Relaxed structures: amorphous As31Ge14Se43S12

A learned potential made each cell by melting and quenching, and DFT then relaxed it at 0 K.

A cell of the glass, with its volume free (As30Ge14S12Se42), relaxed in r2SCAN+rVV10:
98
Lattice="14.125 0 0 0 14.125 0 0 0 14.125" pbc="T T T"
S 8.384 4.378 0.131
As 8.649 9.13 0.203
As 5.363 7.203 0.284
Se 3.138 10.023 0.35
Se 0.361 7.904 0.633
Se 11.056 6.772 0.765
Ge 8.526 13.686 0.782
Se 10.279 12.06 0.888
S 2.629 13.752 0.881
Ge 0.414 13.442 1.023
As 5.316 9.47 1.195
As 3.19 4.35 1.35
Se 7.54 7.321 1.411
Se 6.651 12.538 1.443
Se 13.839 4.366 1.837
Ge 2.704 11.736 1.9
Se 13.394 1.087 2
Se 9.386 1.44 2.049
Ge 13.079 6.573 2.071
Se 4.159 6.406 2.236
As 8.825 10.623 2.192
Se 0.381 11.482 2.341
S 4.833 1.303 2.935
Se 10.683 9.185 3.122
As 1.073 1.881 3.488
Se 4.137 11.686 3.78
As 7.093 3.955 3.922
As 11.928 13.059 4.061
As 4.69 3.166 4.213
Ge 3.864 13.994 4.348
Se 13.025 7.101 4.362
As 2.095 8.609 4.486
As 1.193 6.284 4.617
S 1.648 0.105 4.734
Se 13.494 2.768 4.925
S 9.851 12.429 4.875
As 8.263 7.282 4.993
Ge 10.854 10.395 5.131
Se 7.889 2.086 5.212
S 4.02 7.862 5.372
Se 12.995 11.346 5.46
As 11.878 1.039 5.588
Se 7.359 9.387 5.628
Se 6.636 5.615 5.664
As 5.743 2.275 6.319
Se 4.889 0.059 6.479
Se 1.383 9.424 6.651
As 9.903 6.808 6.849
Se 2.81 4.164 6.891
As 1.276 6.047 7.071
Se 10.894 9.007 7.142
S 13.052 14.074 7.126
As 3.033 7.816 7.421
Se 7.723 12.158 7.51
As 7.429 9.846 8.069
As 10.016 12.39 8.177
Se 9.58 0.65 8.275
Se 12.748 3.78 8.306
S 5.173 9.963 8.357
Ge 13.52 1.554 8.612
Se 1.785 1.443 8.686
As 7.399 4.779 8.722
Se 8.58 6.887 8.905
Ge 3.894 4.282 9.028
S 5.443 5.918 9.001
Se 13.459 10.85 9.201
S 4.965 2.298 9.395
As 10.601 3.678 9.384
Se 2.717 12.359 9.989
As 11.523 9.816 10.218
As 10.515 1.387 10.387
S 12.67 0.785 10.501
Se 9.944 11.611 10.53
Se 6.315 12.97 10.548
Se 2.49 8.724 10.642
Ge 4.776 9.806 10.594
Se 2.387 4.909 10.723
As 1.963 0.446 10.811
Ge 1.128 10.668 10.759
Se 7.666 3.853 11.003
As 4.326 1.311 11.305
Se 12.786 6.223 11.365
Ge 10.973 4.616 11.685
Se 6.456 8.554 11.679
As 4.675 12.021 11.752
Ge 3.196 3.249 12.244
As 8.737 5.531 12.38
Se 12.122 9.885 12.692
Se 8.285 0.711 12.834
Se 13.588 13.058 12.992
As 0.246 10.823 13.081
Se 11.632 2.916 13.226
Ge 12.628 7.532 13.308
Se 1.27 2.525 13.42
As 6.686 10.407 13.466
S 4.645 4.054 13.774
Ge 9.447 2.416 14.02
As 1.124 4.858 14.089

A cell of the glass, with its volume free (As32Ge14S12Se44), relaxed in r2SCAN+rVV10:
102
Lattice="14.272 0 0 0 14.272 0 0 0 14.272" pbc="T T T"
Se 14.181 3.374 0.134
S 10.458 8.385 0.835
Se 10.783 13.293 0.941
Se 5.05 0.022 1.084
Se 13.339 10.931 1.183
S 0.587 0.007 1.42
As 9.341 10.264 1.399
As 1.225 12.103 1.404
Se 3.778 9.314 1.474
As 5.646 10.834 1.46
Ge 6.998 1.289 1.58
S 7.965 5.543 1.918
Se 10.401 2.418 2.09
As 11.99 5.267 2.098
Se 1.085 6.788 2.068
Ge 9.259 0.352 2.229
Se 7.295 9.093 2.171
Se 3.201 3.767 2.402
As 13.629 3.421 2.486
As 12.061 12.258 2.727
As 13.167 7.318 2.898
Ge 8.714 3.757 3.042
As 1.262 4.765 3.401
S 5.438 11.895 3.393
Se 10.487 10.564 3.483
Se 6.795 2.446 3.649
As 3.55 8.709 3.768
Se 1.511 12.197 3.809
As 8.166 6.692 3.879
As 3.745 2.432 4.317
As 1.381 9.832 4.252
Se 9.137 13.872 4.506
Se 5.975 6.063 4.697
As 5.387 10.081 4.749
Se 9.611 4.933 4.867
Se 1.532 2.053 5.07
Se 13.286 6.449 5.205
As 9.822 1.601 5.766
Se 9.799 8.21 5.934
As 3.748 13.589 6.139
As 12 13.016 6.33
Se 2.492 5.647 6.354
Ge 3.92 11.156 6.421
S 13.022 9.976 6.461
As 5.502 7.531 6.573
Ge 12.078 7.977 6.57
Se 1.901 9.937 6.573
Se 6.01 13.84 6.724
S 8.02 10.817 6.759
Se 0.006 13.63 6.753
Ge 1.46 3.557 6.926
S 8.081 2.015 7.2
Se 13.4 3.637 7.438
Se 5.356 3.727 7.419
As 7.734 4.247 7.496
Se 10.737 0.326 7.596
As 11.639 11.079 7.849
As 4.256 5.786 8
As 8.803 9.055 7.959
S 7.134 7.457 8.134
Ge 6.64 11.975 8.118
Se 4.785 10.647 8.617
Se 11.797 7.06 8.732
Se 2.284 2.618 8.95
Ge 0.091 13.312 9.08
S 2.3 13.218 9.44
Ge 14.242 2.758 9.483
Se 0.525 9.753 9.609
Se 10.141 3.174 9.741
Se 7.832 13.13 9.825
As 13.051 11.378 9.913
As 8.054 4.274 10.069
As 0.931 5.94 10.206
Ge 13.561 7.799 10.185
Se 13.223 0.775 10.306
Se 6.373 2.537 10.428
Se 7.027 9.477 11.003
S 13.875 4.301 11.09
Se 3.291 8.188 11.093
As 5.145 6.58 11.276
As 10.271 8.731 11.423
Ge 8.111 11.519 11.535
Ge 2.401 13.442 11.658
As 11.004 2.612 11.928
Se 3.676 4.815 12.034
Se 10.352 11.029 12.135
Se 4.436 12.314 12.104
As 1.99 6.549 12.332
Se 12.472 8.23 12.264
Ge 7.199 1.607 12.418
Se 9.469 0.813 12.517
Se 2.149 1.32 12.585
S 0.636 12.471 12.623
Ge 5.889 13.85 13.158
Se 10.463 4.455 13.324
As 9.228 7.576 13.391
As 0.079 0.307 13.475
Se 5.845 6.885 13.539
As 7.122 8.934 13.458
S 7.598 12.422 13.524
As 12.716 5.259 13.957
Se 6.945 3.073 14.25

A cell of the glass, with its volume free (As30Ge14S12Se42), relaxed in r2SCAN+rVV10:
98
Lattice="14.2153 0 0 0 14.2153 0 0 0 14.2153" pbc="T T T"
As 8.514 5.198 0.034
Se 1.337 4.4 0.178
Se 12.561 9.552 0.183
Se 3.975 1.792 0.343
As 1.557 2.016 0.505
As 7.062 9.561 0.563
Se 9.594 12.046 0.564
Ge 3.896 13.701 0.963
As 3.166 10.452 1.08
Se 12.078 5.814 1.158
As 9.963 6.931 1.17
Se 8.975 3.194 1.289
As 0.98 7.576 1.414
As 11.698 12.738 1.508
Se 6.14 7.694 1.775
As 14.002 9.676 2.128
Se 6.845 0.707 2.358
As 7.206 11.203 2.445
Se 14.055 0.769 2.812
Ge 7.441 2.915 3.063
S 5.712 4.37 3.174
Se 2.471 3.558 3.29
Se 9.306 6.121 3.335
Se 3.356 13.586 3.298
S 10.754 13.695 3.329
Se 12.318 8.657 3.541
Se 8.947 9.9 3.508
Ge 7.733 7.873 3.575
S 5.384 10.601 3.659
Ge 0.601 2.485 4.244
As 7.228 13.55 4.255
As 12.563 0.009 4.605
Se 12.918 3.891 4.621
Se 13.76 12.16 4.672
As 4.949 12.544 4.721
Ge 4.319 3.667 4.817
As 4.515 7.271 4.951
As 13.476 7.382 5.126
Se 8.459 2.868 5.187
As 11.885 11.009 5.623
Se 6.741 7.611 5.734
Ge 6.989 1.142 5.889
Se 3.047 8.952 5.937
Se 11.395 6.675 6.095
Se 4.659 1.755 6.213
Se 3.909 5.419 6.387
Se 0.935 1.698 6.455
Ge 13.494 3.396 6.846
Se 13.298 9.705 6.934
Se 8.317 0.337 7.706
S 0.186 5.237 7.747
Ge 11.533 8.28 7.806
S 2.118 11.844 7.846
S 11.67 2.647 7.865
Ge 3.658 10.172 7.878
S 5.715 11.102 8.046
Se 9.46 9.407 8.068
As 6.65 3.668 8.49
As 4.942 13.196 8.601
S 5.82 7.225 8.918
Se 8.719 4.583 9.213
Se 2.129 2.581 9.353
As 4.934 5.225 9.532
As 7.057 14.064 9.643
As 12.528 1.863 9.829
Ge 0.691 4.428 9.761
As 12.985 11.091 9.768
S 11.429 12.705 9.809
Se 12.356 7.44 9.865
Se 2.997 9.307 10.001
Ge 2.241 11.573 10.09
As 5.955 2.029 10.209
Ge 9.561 9.466 10.457
Se 10.355 1.352 10.752
Se 4.022 12.981 10.831
Se 12.991 3.899 11.044
Se 1.744 6.142 10.985
As 6.177 8.024 11.041
Ge 9.107 3.365 11.18
S 8.562 11.326 11.231
As 11.893 9.343 11.26
Se 8.534 7.581 11.435
Se 0.333 11.976 11.405
As 2.949 2.143 11.572
As 6.122 5.589 11.712
As 10.592 12.107 11.88
S 7.204 2.499 12.014
Ge 2.691 4.513 12.45
Se 0.97 1.188 12.564
Se 10.328 4.577 12.807
As 9.689 13.99 13.216
S 4.586 5.316 13.336
As 5.055 10.565 13.659
As 13.359 7.311 13.924
Se 2.266 8.71 13.903
Se 11.856 0.345 14.091
Se 2.136 12.419 14.213
Se 5.872 12.793 14.187

A cell of the glass, with its volume free (As32Ge14S12Se44), relaxed in r2SCAN+rVV10:
102
Lattice="14.2268 0 0 0 14.2268 0 0 0 14.2268" pbc="T T T"
As 9.892 2.043 0.14
As 11.978 3.429 0.221
Se 4.042 12.155 0.152
As 6.101 10.916 0.338
As 7.709 12.858 0.622
Se 11.076 14.199 0.886
As 13.157 1.397 1.097
Se 0.438 5.82 1.073
Ge 0.529 9.666 1.229
As 2 2.547 1.383
As 2.648 5.007 1.489
As 6.884 6.267 1.633
Se 0.56 12.028 1.566
Ge 11.422 9.783 2.033
Se 6.546 0.096 2.13
S 2.556 9.189 2.072
Ge 2.807 11.429 2.061
Se 9.568 8.304 2.214
Se 9.161 2.793 2.302
Se 5.852 4.222 2.496
S 13.264 8.646 2.544
As 11.204 4.049 2.585
Se 3.335 1.785 3.223
Se 5.824 7.697 3.296
As 12.368 2.065 3.471
Se 10.829 11.511 3.519
S 2.529 5.507 3.699
Se 6.965 11.076 3.696
As 7.927 13.319 3.832
Ge 9.025 9.938 3.885
S 3.67 12.313 3.929
Se 14.202 3.548 4.001
Ge 4.727 5.692 3.963
Se 0.223 14.119 4.692
Ge 1.512 1.894 4.753
S 8.491 6.054 5.067
Se 12.084 6.748 5.1
Ge 1.923 12.613 5.337
Se 0.604 10.719 5.657
Se 5.574 1.52 5.866
As 6.601 13.626 5.95
As 7.912 2.534 5.958
Se 10.776 3.121 5.986
As 11.753 9.06 5.981
S 4.902 5.235 6.115
Ge 10.437 5.4 6.101
As 9.265 8.882 6.08
S 10.415 14.21 6.519
Ge 6.996 5.794 6.727
Se 2.167 2.162 6.996
Se 1.16 7.585 7.01
Se 9 11.107 7.038
As 1.73 4.506 7.186
Se 4.111 9.735 7.191
As 8.37 0.536 7.348
Se 3.172 13.247 7.272
Ge 1.751 9.808 7.522
As 13.513 4.699 7.576
As 11.119 12.33 7.623
Se 7.476 3.842 7.971
Se 6.859 7.819 7.955
S 12.037 9.347 8.1
Se 10.417 6.084 8.391
As 4.525 7.833 8.614
As 13.868 6.874 8.721
Se 13.905 0.075 8.846
Se 6.376 11.719 8.97
Ge 1.709 13.062 9.166
As 10.529 3.844 9.263
Se 2.602 4.418 9.408
Ge 8.573 10.832 9.534
Se 12.942 3.672 9.683
Se 1.202 10.752 9.652
Se 10.126 12.673 9.809
As 1.561 6.44 10.215
As 9.408 8.479 10.379
Se 3.279 14.212 10.608
As 4.881 11.105 10.728
S 6.435 5.362 10.795
Se 5.088 8.691 10.858
Se 11.666 8.961 11.014
Ge 13.454 0.531 11.138
As 7.799 3.585 11.325
Se 9.94 4.651 11.524
Se 11.223 1.215 11.553
S 0.194 5.755 11.888
Se 0.673 2.146 12.08
As 6.878 11.327 12.202
Se 13.379 12.755 12.436
Se 3.464 3.908 12.586
Se 8.726 8.471 12.694
As 11.063 13.287 12.697
Se 7.053 13.718 12.668
As 2.156 0.392 12.754
Ge 5.566 5.04 12.822
Se 0.26 8.999 13.202
As 11.082 8.454 13.294
As 1.452 6.861 13.366
S 7.152 3.633 13.54
As 3.802 1.937 13.929
Se 5.353 7 14.116
S 11.415 10.555 14.174

A cell of the glass, with its volume free (As30Ge14S12Se42), relaxed in r2SCAN+rVV10:
98
Lattice="14.1881 0 0 0 14.1881 0 0 0 14.1881" pbc="T T T"
Se 0.523 3.185 0.13
Se 10.26 4.922 0.067
Ge 0.155 10.44 0.051
As 10.512 12.419 0.106
As 6.859 4.848 0.531
Se 7.707 2.549 0.605
As 3.073 12 0.989
Se 4.69 3.91 1.086
Ge 3.347 5.863 1.27
As 5.462 11.285 1.328
Se 12.542 9.755 1.434
Se 1.91 9.944 1.52
Se 13.98 6.683 1.598
Se 9.569 8.105 1.809
Se 4.663 7.732 1.944
Se 5.593 0.193 2.114
Se 11.312 2.56 2.25
As 10.587 5.928 2.252
Se 10.117 13.011 2.411
As 0.582 3.381 2.546
S 13.837 14.074 2.528
Ge 8.967 2.818 2.639
As 1.494 5.659 2.93
Se 2.597 2.142 3.021
Ge 11.723 0.402 3.138
Se 8.547 5.079 3.267
Se 5.797 10.996 3.63
Ge 1.392 0.34 3.948
As 6.021 1.906 3.917
S 2.616 12.628 4.015
Ge 4.82 13.197 3.996
S 8.256 1.513 4.279
As 4.977 7.527 4.344
S 4.222 5.434 4.749
Se 13.544 11.386 4.784
S 8.32 8.03 4.859
S 11.303 0.281 5.321
As 3.434 9.294 5.405
S 5.296 0.559 5.572
Se 1.227 8.351 5.61
Se 11.503 5.921 5.658
Ge 13.136 13.381 5.986
Se 9.512 11.53 6.082
Se 0.691 0.779 6.161
Se 1.307 4.204 6.331
Ge 9.303 6.613 6.277
Ge 8.322 9.536 6.548
S 8.068 4.809 6.717
As 3.092 5.84 6.727
As 0.383 10.299 6.711
As 11.613 3.844 6.862
Se 6.261 10.513 7.12
As 12.48 9.063 7.195
As 4.796 8.603 7.464
Ge 11.157 11.068 7.748
Se 4.66 4.576 8.022
Se 9.336 8.092 8.143
Se 12.56 12.936 8.222
As 9.546 4.137 8.286
Se 9.159 1.793 8.439
Ge 0.716 4.371 8.628
Se 12.574 4.398 9.012
Se 3.516 9.582 9.236
As 6.265 0.067 9.383
Se 13.009 8.528 9.43
Se 1.722 6.36 9.468
Se 10.026 10.893 9.838
As 6.344 2.526 9.954
Se 1.937 2.9 10.03
As 3.488 4.773 10.147
S 6.406 7.755 10.168
As 13.848 10.75 10.437
As 8.619 2.075 10.819
As 4.287 0.02 10.926
Se 13.804 0.586 11.025
As 6.369 11.226 10.986
As 11.506 13.945 11.092
Se 8.011 13.951 11.077
Se 9.782 7.077 11.174
As 4.941 9.154 11.217
As 11.663 11.448 11.487
As 0.939 12.883 11.622
Se 4.918 2.13 11.905
Se 13.189 5.948 11.963
Ge 7.525 7.052 12.006
Se 0.487 9.299 12.184
S 6.623 5.036 12.426
As 8.2 10.394 12.512
As 5.271 12.7 12.643
S 3.415 11.439 12.951
Ge 11.214 6.718 13.062
Se 10.72 0.427 13.297
Se 2.544 6.422 13.275
Se 6.93 8.646 13.684
Se 14.108 12.766 13.75
Ge 0.411 5.509 13.817
S 8.243 11.973 14.134
As 10.823 8.958 14.17

A cell of the glass, with its volume free (As32Ge14S12Se44), relaxed in r2SCAN+rVV10:
102
Lattice="14.4599 0 0 0 14.4599 0 0 0 14.4599" pbc="T T T"
Se 0.028 8.805 0.194
As 8.524 8.771 0.227
Se 14.037 3.194 0.252
Se 13.296 12.049 0.341
Se 5.039 4.667 0.418
As 1.018 10.961 0.512
As 10.637 3.768 0.576
S 10.7 8.215 0.594
Se 7.665 2.14 0.736
As 12.769 5.159 0.712
Se 9.836 14.006 0.931
Se 4.081 13.632 1.306
As 5.364 2.506 1.449
As 1.47 4.109 1.408
As 4.172 9.781 1.577
As 1.822 0.062 1.745
As 3.396 7.431 1.912
Se 8.15 10.401 1.963
As 8.053 0.375 2.338
Se 13.168 0.681 2.434
As 10.603 12.366 2.521
As 2.567 2.288 2.6
Se 9.836 4.788 2.632
As 13.039 12.73 2.602
Se 1.53 11.313 2.891
Ge 6.145 9.694 3.045
S 1.568 7.433 3.279
As 9.897 1.345 3.814
As 6.062 3.046 3.855
Ge 0.892 9.407 4.086
As 11.486 4.048 4.224
Se 12.966 9.619 4.221
Se 4.298 4.59 4.311
S 9.951 7.529 4.292
Se 5.497 11.665 4.256
Se 5.08 0.851 4.355
S 6.444 7.911 4.377
Ge 14.11 0.893 4.608
Se 10.226 13.551 4.599
Se 1.368 2.496 4.654
Se 13.085 5.809 4.73
Ge 11.923 7.781 5.349
Ge 8.318 8.353 5.549
Se 0.056 13.205 5.595
Se 8.916 10.604 5.862
Se 8.959 2.049 5.954
As 9.753 4.368 6.011
S 1.89 9.938 6.026
Ge 6.761 11.473 6.243
Se 12.806 1.823 6.372
Se 3.487 6.921 6.519
As 4.88 4.976 6.639
Ge 5.394 0.28 6.651
Se 3.549 13.382 7.2
Se 7.397 13.556 7.165
Ge 13.187 14.158 7.308
As 0.625 8.575 7.356
As 3.445 3.113 7.526
Se 8.046 7.161 7.58
Se 11.641 8.37 7.638
Se 11.491 4.761 7.68
As 13.221 10.227 7.682
Se 5.497 10.145 7.773
Se 11.193 12.984 7.895
Se 5.524 2.075 8.196
Ge 2.768 6.751 8.754
Ge 7.309 9.047 8.825
S 1.242 5.126 9.055
Se 8.267 3.82 9.189
S 1.842 8.728 9.254
Se 14.247 14.117 9.446
As 8.579 1.431 9.468
As 11.056 1.734 9.45
S 8.93 10.469 9.519
As 3.492 14.232 9.51
As 2.983 3.874 9.825
As 10.574 4.179 9.827
S 13.168 10.461 9.935
Ge 12.45 12.595 9.886
Se 4.512 5.786 10.034
As 5.759 13.847 10.481
Se 2.714 12.206 10.601
As 5.028 11.486 10.926
Se 6.785 8.13 10.965
S 10.566 7.794 11.225
Ge 8.872 9.234 11.376
Se 11.238 13.036 11.824
As 11.06 1.051 11.871
Se 8.665 1.217 11.895
Se 4.913 0.553 12.416
Se 3.186 9.193 12.67
Se 1.93 5.772 12.835
S 12.85 6.095 13.103
S 8.932 10.465 13.204
Ge 10.793 6.877 13.253
Se 5.615 11.714 13.289
Se 9.296 5.047 13.52
As 3.336 13.442 13.468
As 5.278 9.345 13.824
Se 1.44 0.57 13.919
As 2.923 3.873 13.893
Ge 2.116 7.697 14.225
